Relaxed structures from a DFT study of gaseous BrF3; name: bromine trifluoride

They can include metastable forms and fragments. An ion may have rearranged or come apart. Learned potentials proposed many of the starting structures.

The neutral form of BrF3 (1 Br and 3 F atoms, singlet), relaxed in ωB97X-D3(BJ):
4
pbc="F F F"
Br -0.053 -0.28 0.412
F 0.18 -1.694 -0.688
F -0.257 1.291 1.281
F 0.13 0.683 -1.004

The cation of BrF3 (1 Br and 3 F atoms, charge +1, doublet), relaxed in ωB97X-D3(BJ):
4
pbc="F F F"
Br 0.326 0.2 0.306
F -0.134 -1.121 1.318
F -1.141 0.031 -0.475
F 0.949 0.89 -1.149

The anion of BrF3 (1 Br and 3 F atoms, charge -1, doublet), relaxed in ωB97X-D3(BJ):
4
pbc="F F F"
Br -0.341 -0.19 0.358
F -0.634 -1.757 -0.689
F -0.107 1.343 1.466
F 1.081 0.604 -1.134
